Relaxed structures from a DFT study of interstitial H near the interface of SiO2 on Si0.5Ge0.5(001) strained to Si

They can include metastable forms and reference structures, such as a clean host or a free molecule. Learned potentials proposed many of the starting structures, and made any amorphous part.

A periodic cell (Ge44H6O69Si89), relaxed in r2SCAN:
208
Lattice="10.8886 0 0 0 10.8886 0 0.5626 0.159 30.5215" pbc="T T T"
O 2.83 8.118 0.142
O 8.358 2.623 0.248
Si 4.345 4.109 0.65
Si 1.66 7.044 0.593
Si 3.897 9.284 0.628
Si 1.273 1.2 0.725
Si 7.455 7.304 0.727
Si 9.088 9.06 0.706
Si 7.251 1.513 0.767
Si 9.431 3.739 0.821
Si 2.75 5.352 1.875
Ge 0.08 8.182 1.939
Ge 5.581 8.178 1.923
Ge 5.671 2.745 2.042
Si 8.269 5.445 1.958
Si 2.761 10.822 2.005
Si 8.234 10.765 2.096
Ge 0.075 2.604 2.181
Ge 4.172 1.328 3.349
Ge 4.164 6.715 3.289
Si 1.491 4.04 3.402
Si 6.98 4.105 3.444
Ge 9.66 6.732 3.401
Si 1.432 9.489 3.413
Ge 9.581 1.203 3.53
Si 6.834 9.495 3.465
Si 2.816 8.106 4.718
Si 2.836 2.697 4.775
Si 8.267 2.691 4.821
Ge 0.106 5.337 4.839
Ge 5.502 5.363 4.796
Si 8.243 8.115 4.769
Ge 10.971 10.735 4.908
Ge 5.476 10.826 4.853
Ge 1.49 1.304 6.193
Ge 6.91 1.322 6.22
Si 4.145 4.016 6.207
Si 9.601 3.985 6.228
Ge 6.907 6.739 6.192
Ge 1.509 6.75 6.194
Si 4.092 9.433 6.19
Si 9.544 9.403 6.241
Ge 10.976 2.648 7.628
Ge 5.521 2.694 7.624
Si 2.805 5.34 7.607
Si 8.22 5.308 7.583
Ge 5.498 8.116 7.596
Ge 10.96 8.087 7.614
Si 2.766 10.764 7.592
Si 8.217 10.77 7.611
Ge 9.575 1.234 9.026
Ge 4.112 1.269 8.961
Si 1.479 3.988 9
Si 6.92 3.992 9.041
Ge 4.125 6.721 9.036
Ge 9.562 6.667 8.98
Si 1.427 9.447 9.014
Si 6.868 9.442 9.007
Si 8.225 8.069 10.349
Si 2.803 2.637 10.388
Si 8.229 2.601 10.43
Ge 5.533 5.329 10.436
Ge 10.935 5.263 10.38
Si 2.738 8.108 10.412
Ge 5.451 10.771 10.382
Ge 10.957 10.749 10.472
Ge 6.845 1.21 11.817
Ge 1.498 1.275 11.848
Si 9.611 3.903 11.807
Si 4.139 3.955 11.787
Ge 1.385 6.68 11.779
Ge 6.937 6.729 11.832
Si 9.522 9.361 11.789
Si 4.029 9.499 11.797
Si 2.76 5.289 13.111
Ge 5.463 8.192 13.1
Ge 5.474 2.611 13.236
Si 8.294 5.249 13.163
Ge 10.832 7.989 13.222
Si 8.133 10.623 13.173
Ge 10.992 2.606 13.28
Si 2.755 10.787 13.34
Ge 4.095 6.736 14.403
Ge 9.516 1.082 14.502
Si 6.934 3.95 14.536
Si 1.528 4.021 14.626
Si 1.311 9.342 14.583
Ge 9.504 6.577 14.739
Si 6.8 9.356 14.684
Ge 4.157 1.288 14.794
Ge 5.826 5.684 15.708
Si 8.331 2.597 15.879
Si 7.511 7.393 15.856
Si 2.789 8.089 15.875
Si 10.643 10.443 15.94
Si 3.06 2.98 16.131
Ge 11.102 5.342 16.125
Ge 5.655 10.852 16.216
O 0.78 0.534 16.776
Si 10.051 3.508 17.186
Si 4.334 4.682 17.245
Si 4.005 9.484 17.288
Si 1.855 6.584 17.378
Si 7.354 1.248 17.497
O 2.27 2.471 17.51
Si 0.762 1.869 17.686
O 3.116 5.626 17.815
Si 9.211 9.647 17.806
H 3.042 10.375 17.996
O 8.488 0.216 18.122
Ge 7.549 7.944 18.143
H 9.561 3.876 18.531
O 5.139 4.152 18.547
O 6.926 2.243 18.725
O 1.297 7.267 18.753
Si 5.461 8.733 18.919
O 10.316 9.151 18.925
O 0.453 1.328 19.166
Si 6.441 3.657 19.356
O 7.603 4.81 19.365
O 9.856 6.522 19.625
Si 10.906 7.777 19.593
O 5.734 10.17 19.682
Si 8.235 6.28 19.761
O 5.011 7.658 20.087
Si 11.034 1.387 20.734
O 5.949 3.363 20.858
O 9.437 1.326 21.066
O 0.46 8.247 21.08
O 0.751 2.784 21.237
Si 5.644 10.625 21.23
O 4.715 1.036 21.373
O 7.955 6.455 21.358
O 0.812 10.944 21.401
O 3.36 3.237 21.462
O 7.123 0.113 21.728
Si 4.811 2.609 21.728
Si 4.736 7.824 21.683
O 1.663 5.152 21.968
O 3.216 7.383 22.004
Si 11.046 9.572 21.972
O 9.432 9.785 22.044
Si 8.663 0.328 22.09
Si 1.889 3.534 22.087
O 5.009 9.382 22.066
O 5.704 6.872 22.553
Si 7.186 6.272 22.771
Si 2.466 6.236 22.86
O 7.133 4.719 23.245
O 5.287 2.777 23.263
O 0.738 9.339 23.451
O 8.746 0.948 23.572
O 1.706 2.942 23.574
O 3.588 5.374 23.657
O 7.896 7.131 23.941
O 1.51 6.891 23.971
Si 6.309 3.654 24.156
H 2.162 3.336 24.325
Si 0.778 8.19 24.578
Si 8.1 1.236 25.013
O 7.264 2.625 24.956
O 10.201 7.731 25.018
O 5.437 4.49 25.239
Si 3.982 5.183 25.204
Si 8.7 7.294 25.331
O 7.168 10.855 25.448
O 2.817 4.209 25.803
O 4.011 6.608 25.944
O 1.546 8.766 25.855
O 9.335 1.431 26.037
O 8.693 5.857 26.099
O 5.508 8.8 26.203
O 8.062 8.468 26.253
Si 6.912 9.592 26.443
O 0.781 2.682 26.613
H 2.955 10.739 26.582
Si 4.604 7.692 26.985
Si 10.19 2.232 27.139
Si 2.047 3.57 27.079
Si 2.271 9.537 27.069
O 9.401 3.611 27.488
Si 8.969 5.177 27.542
O 3.372 8.487 27.673
O 3.105 2.621 27.839
O 5.258 4.171 27.949
O 6.893 10.192 27.948
O 1.603 4.786 28.034
O 5.486 6.852 28.065
O 1.167 9.973 28.171
O 5.358 1.462 28.266
O 10.165 6.033 28.251
O 10.395 1.19 28.371
O 7.608 5.271 28.401
Si 4.545 2.83 28.535
Si 6.026 5.435 28.641
Si 6.124 0.239 29.013
Si 0.584 5.504 29.056
Si 11.003 10.761 29.112
O 9.871 9.722 29.651
O 1.413 6.686 29.776
H 7.702 7.246 29.821
O 5.061 10.215 29.831
O 7.219 0.912 29.977
O 4.371 3.119 30.12
O 10.936 4.409 30.11
H 2.403 2.187 30.184
O 5.726 5.362 30.239
O 0.823 0.314 30.492

A periodic cell (Ge88H13O138Si178, charge +1), relaxed in HSE06:
417
Lattice="10.8886 10.8886 0 -10.8886 10.8886 0 0.5626 0.159 30.5215" pbc="T T T"
O -8.029 8.157 0.15
O 2.862 8.15 0.161
O -2.513 2.664 0.28
O -2.513 13.55 0.272
Si 1.695 7.074 0.609
Si -6.956 9.316 0.631
Si 3.936 9.307 0.645
Si 4.402 15.043 0.634
Si 1.697 17.964 0.594
Si -1.748 9.096 0.739
Si -9.576 12.109 0.724
Si 1.324 12.094 0.715
Si -6.496 15.03 0.658
Si -1.757 19.986 0.741
Si -3.385 7.333 0.765
Si -3.601 12.418 0.774
Si 7.285 12.427 0.786
Si -1.435 14.658 0.847
Si -3.388 18.218 0.773
Si -1.441 3.777 0.853
Si 2.805 5.394 1.893
Ge -5.27 8.213 1.932
Ge 5.62 8.207 1.95
Si 2.81 16.287 1.874
Si -2.583 5.483 2.006
Ge 0.124 8.216 1.969
Si -8.088 10.855 2.015
Si 2.807 10.853 2.022
Ge 5.703 13.668 2.047
Si -2.578 16.365 2.006
Ge 0.123 19.103 1.956
Si -2.602 10.804 2.12
Si 8.284 10.807 2.122
Ge -5.18 13.656 2.055
Ge 0.118 2.633 2.179
Ge 0.12 13.505 2.171
Ge -6.684 6.761 3.303
Ge 4.206 6.757 3.321
Si 1.536 4.072 3.402
Ge -1.184 6.774 3.432
Si -9.41 9.524 3.422
Si 1.482 9.527 3.431
Ge -6.683 12.256 3.366
Ge 4.211 12.262 3.362
Si 1.544 14.957 3.381
Ge -1.179 17.665 3.429
Si -3.88 4.138 3.46
Si -4.013 9.531 3.47
Si 6.88 9.537 3.478
Si -3.877 15.023 3.466
Ge -1.26 12.141 3.554
Ge 9.627 12.145 3.552
Si -8.026 8.152 4.738
Si -2.583 2.743 4.842
Ge 0.163 5.375 4.849
Si -2.604 8.164 4.789
Si 2.863 8.156 4.751
Si -8.015 13.629 4.796
Si -2.577 13.629 4.848
Si 2.879 13.637 4.786
Ge -5.335 16.3 4.827
Ge 0.175 16.26 4.835
Ge 5.548 16.304 4.808
Si -2.592 19.061 4.791
Ge 0.14 10.785 4.922
Ge -5.363 10.869 4.859
Ge 5.529 10.88 4.861
Ge 0.138 21.672 4.914
Si -1.244 4.043 6.24
Ge -3.936 6.782 6.212
Ge 1.557 6.787 6.213
Si -6.745 9.483 6.2
Si -1.295 9.459 6.248
Si 4.147 9.499 6.205
Ge -9.354 12.233 6.22
Ge -3.932 12.248 6.235
Ge 1.546 12.245 6.21
Ge 6.957 12.258 6.24
Si -1.226 14.934 6.235
Si -6.705 14.952 6.225
Si 4.19 14.963 6.214
Ge -3.919 17.685 6.215
Ge 1.566 17.671 6.206
Si -1.287 20.357 6.258
Ge 0.127 2.704 7.642
Si -2.613 5.365 7.609
Si 2.856 5.391 7.635
Ge 0.12 8.141 7.619
Ge -5.341 8.169 7.613
Ge 5.559 8.189 7.61
Si -8.062 10.809 7.615
Si -2.609 10.824 7.628
Si 2.835 10.835 7.617
Si 8.281 10.839 7.637
Ge -5.321 13.627 7.632
Ge 0.152 13.604 7.642
Ge 5.573 13.649 7.632
Si -2.587 16.265 7.601
Si 2.874 16.285 7.633
Ge 0.133 19.026 7.616
Si 1.516 4.041 9.019
Ge -1.28 6.74 9
Ge 4.187 6.789 9.036
Si -3.956 9.491 9.015
Si 1.485 9.508 9.006
Si 6.935 9.517 9.029
Ge -6.723 12.204 8.984
Ge -1.252 12.195 9.029
Ge 4.172 12.244 8.991
Si -3.908 14.943 9.018
Si 1.553 14.937 9.022
Ge -1.247 17.629 9.011
Si 1.496 20.369 9.029
Ge 9.611 12.211 9.066
Si 6.968 14.941 9.06
Ge 4.183 17.672 9.069
Ge 0.091 5.339 10.402
Si -2.608 8.139 10.383
Si 2.808 8.185 10.403
Ge -5.36 10.822 10.398
Ge 5.541 10.879 10.408
Si -8.04 13.58 10.396
Si -2.593 13.586 10.416
Si 2.881 13.616 10.436
Ge 0.156 16.243 10.412
Ge -5.293 16.272 10.419
Si -2.613 19.019 10.37
Ge 0.137 10.82 10.463
Si 8.267 13.587 10.492
Ge 5.601 16.286 10.47
Si 2.809 19.056 10.467
Ge 0.116 21.682 10.454
Ge 1.467 6.757 11.763
Si 9.575 9.433 11.796
Si -6.746 9.532 11.84
Si -1.299 9.453 11.79
Si 4.112 9.58 11.771
Ge -9.349 12.191 11.825
Ge -3.969 12.2 11.787
Ge 1.565 12.227 11.844
Si -6.695 14.907 11.77
Si -1.208 14.888 11.789
Ge -3.899 17.656 11.833
Si -1.267 4.039 11.867
Ge -3.891 6.795 11.873
Ge 6.886 12.217 11.91
Si 4.212 14.942 11.858
Ge 1.499 17.619 11.874
Si 2.815 5.342 13.096
Ge 5.499 8.227 13.079
Si -2.665 10.771 13.149
Ge 0.147 2.67 13.225
Ge 0.056 8.094 13.194
Ge -5.318 8.236 13.203
Si 8.181 10.674 13.2
Ge -5.362 13.565 13.215
Ge 0.184 13.608 13.242
Si -2.537 16.198 13.169
Ge -0.018 18.943 13.239
Si -2.554 5.4 13.292
Si -8.049 10.852 13.309
Si 2.869 10.871 13.309
Si 2.91 16.274 13.268
Ge 5.541 13.659 13.377
Ge 4.13 6.789 14.4
Si 1.455 9.436 14.526
Ge -1.269 12.109 14.46
Ge 9.512 12.122 14.48
Si -3.896 14.885 14.522
Si 1.456 20.253 14.541
Si 1.566 4.045 14.573
Ge 4.263 17.722 14.63
Si 6.832 9.376 14.671
Si -3.981 9.542 14.664
Si 1.591 14.946 14.666
Si 6.996 15.028 14.734
Ge -1.253 6.766 14.764
Ge -6.698 12.25 14.763
Ge 4.172 12.258 14.839
Ge -1.344 17.529 14.758
Ge 5.846 5.707 15.687
Si 10.835 10.64 15.726
Si 0.053 10.716 15.844
Si 7.529 7.426 15.867
Si 2.806 8.112 15.878
Si -2.516 13.535 15.873
Si 8.35 13.547 15.968
Si 2.826 19.054 15.993
Si 3.058 3.009 16.092
Ge 0.254 5.338 16.054
Ge -5.072 5.706 16.141
Si -2.637 8.238 16.076
Ge 0.243 16.271 16.116
Ge 5.648 10.833 16.171
Ge -5.251 10.912 16.192
Si 3.018 13.865 16.244
H 9.736 9.579 16.525
O 1.068 11.773 16.573
O 0.659 0.455 16.974
Si -0.784 3.552 17.214
Si 4.337 4.699 17.215
Si -0.842 14.485 17.203
Si 1.846 6.561 17.33
Si 3.988 9.529 17.284
Si -1.457 9.766 17.345
O 2.275 2.408 17.433
Si -6.885 9.618 17.371
Si -3.531 12.119 17.413
Si 7.295 12.089 17.445
Si 4.234 15.481 17.389
Si 1.846 17.488 17.418
Si 0.768 1.888 17.746
Si 0.78 12.892 17.71
O 2.27 13.544 17.717
O 3.14 5.66 17.805
Ge -3.93 7.182 17.785
H 3.031 10.459 17.942
O -2.453 10.968 17.891
O 3.06 16.511 17.906
Si 8.975 9.542 18.044
H -7.812 10.565 18.045
O 8.48 11.075 18.052
Ge 7.387 7.824 18.213
H -1.336 14.874 18.537
O -5.723 14.979 18.461
H -1.23 3.965 18.558
O 1.126 7.185 18.647
O -0.874 8.949 18.641
O 6.751 12.956 18.699
O -3.914 13.074 18.693
O 5 14.919 18.71
O 1.238 18.174 18.767
Si -5.513 8.579 18.907
O -0.647 20.002 18.941
Si 5.323 8.718 18.966
O 0.319 12.129 19.053
O 0.521 1.445 19.261
Si -4.463 14.465 19.322
Si -0.215 7.674 19.402
Si 6.314 14.33 19.431
O -3.312 15.631 19.399
O -3.332 4.493 19.456
O -1.259 6.421 19.465
O -1.089 17.381 19.621
Si -0.038 18.624 19.623
Si -2.841 6.042 19.669
O -4.899 9.891 19.704
O 5.659 10.101 19.778
Si -2.691 17.085 19.816
O -6.068 7.578 20.085
O 4.812 7.615 20.063
Si 0.082 12.183 20.646
Si 0.116 1.335 20.802
O -5.029 14.176 20.791
O 0.234 8.183 20.867
O 5.887 13.97 20.929
O -1.497 12.144 21.041
O 9.396 12.085 21.043
O 0.739 13.559 21.148
O 0.385 19.091 21.103
O -3.101 6.368 21.247
Si -5.197 10.498 21.183
O 0.749 10.827 21.245
O -6.143 11.802 21.165
Si 5.612 10.481 21.352
O -10.096 10.868 21.397
O -2.928 17.267 21.409
O 0.645 2.686 21.461
O 3.289 3.04 21.474
O 4.643 11.73 21.601
O 3.305 13.955 21.55
Si 4.638 7.69 21.68
Si -6.255 7.769 21.689
Si -6.115 13.345 21.655
Si 0.086 9.468 21.838
O 7.111 10.856 21.783
O -3.798 10.959 21.814
Si 4.739 13.32 21.855
O 1.644 15.94 21.926
O 1.645 5.015 22.039
O 3.119 7.293 22.036
O -5.942 9.327 22.029
O -1.501 9.728 22.043
Si 0.157 20.409 22.027
O 5.022 9.196 22.144
Si -2.242 11.164 22.107
Si 8.639 11.151 22.141
Si 1.816 14.318 22.074
O 3.123 18.226 22.051
Si 1.877 3.404 22.196
O 9.442 9.742 22.175
O 5.615 6.652 22.417
O -5.258 6.838 22.544
Si -3.781 6.211 22.714
Si -3.789 17.03 22.766
Si 2.411 6.134 22.912
Si 2.396 17.032 22.859
O -3.847 4.66 23.192
O 0.79 9.184 23.249
O -5.599 13.484 23.181
O -3.806 15.472 23.2
O 5.226 13.584 23.366
O 0.823 20.151 23.462
O -2.086 11.788 23.577
O 8.707 11.871 23.57
O 1.524 13.788 23.565
O 1.797 2.835 23.695
O 3.567 5.311 23.683
O 3.534 16.198 23.65
O -3.008 7.043 23.864
O 1.445 6.784 24.016
O 1.401 17.645 23.961
O -3.221 17.911 23.991
Si -4.624 14.392 24.099
Si 6.267 14.514 24.177
H 1.979 14.177 24.317
H 2.213 3.288 24.433
Si 0.75 8.16 24.489
Si 0.691 18.964 24.55
O -0.846 18.599 24.767
O -0.752 7.822 24.905
O -3.642 13.416 24.916
Si -2.753 12.072 25.01
Si 8.103 12.149 25.034
O 7.258 13.529 24.985
Si 4.001 5.124 25.215
O -5.499 15.205 25.19
O 5.412 15.385 25.239
Si 3.95 16.06 25.195
Si -2.206 7.267 25.252
Si -2.283 18.147 25.285
O -3.668 10.797 25.444
O 7.192 10.869 25.476
O 1.509 8.814 25.731
O 2.793 15.099 25.814
O 2.805 4.234 25.86
O 4.151 6.564 25.899
O 3.999 17.505 25.892
O 1.331 19.436 25.933
O -2.1 5.843 26.03
O -1.536 12.329 26.036
O 9.36 12.358 26.023
O -2.167 16.744 26.093
O -2.891 8.381 26.212
O 8.038 8.452 26.226
O -5.412 8.82 26.221
O 5.501 8.839 26.248
H -8.109 10.594 26.321
Si -3.979 9.558 26.444
Si 6.922 9.603 26.463
H 2.967 10.704 26.545
O 0.801 2.696 26.679
O 0.797 13.571 26.653
Si -6.323 7.691 26.959
Si 4.614 7.68 26.971
Si -8.733 9.448 26.992
Si 2.241 9.51 26.987
Si 2.071 3.573 27.141
Si -0.691 13.123 27.149
Si 2.067 14.457 27.109
Si -0.694 2.252 27.155
O -1.486 3.631 27.495
Si -1.876 5.208 27.503
O -1.481 14.505 27.493
Si -1.89 16.076 27.54
O 3.304 8.413 27.577
O -7.579 8.473 27.614
O 3.153 13.522 27.844
O -3.972 10.186 27.941
O -7.731 13.515 27.86
O 5.329 15.052 27.943
O -5.457 6.846 28.045
O 6.935 10.205 27.966
O -5.581 15.079 27.957
O 1.649 4.776 28.116
O 5.479 6.871 28.086
O 1.134 9.949 28.086
O 1.637 15.662 28.08
O 1.142 20.884 28.127
O -0.669 6.047 28.214
O -0.679 16.923 28.231
O -3.254 5.375 28.323
O -5.47 12.376 28.287
O 5.395 12.36 28.295
O -0.52 1.196 28.377
O -0.491 12.072 28.373
O -3.25 16.213 28.395
Si -6.29 13.739 28.548
Si 4.591 13.735 28.541
Si 6.056 16.349 28.609
Si -4.831 16.352 28.648
Si -4.715 11.136 29.016
Si 6.167 11.139 29.034
Si 0.606 5.535 29.078
Si 0.153 10.756 29.084
Si 11.016 10.781 29.104
Si 0.612 16.412 29.07
O -0.965 9.738 29.684
O 9.906 9.745 29.686
O 1.433 6.714 29.805
O -5.785 10.237 29.837
O 5.107 10.224 29.848
O 1.445 17.593 29.787
H -3.112 7.247 29.858
H -3.126 18.141 29.868
O -3.62 11.797 29.991
O 7.253 11.815 30.006
O 0.029 4.476 30.139
O -6.472 14.046 30.128
O 4.406 14.059 30.116
O 0.049 15.352 30.138
H 2.475 2.226 30.218
O 5.777 5.386 30.247
H 2.485 13.116 30.224
O 5.796 16.271 30.214
O -10 11.236 30.45
O 0.942 11.2 30.417
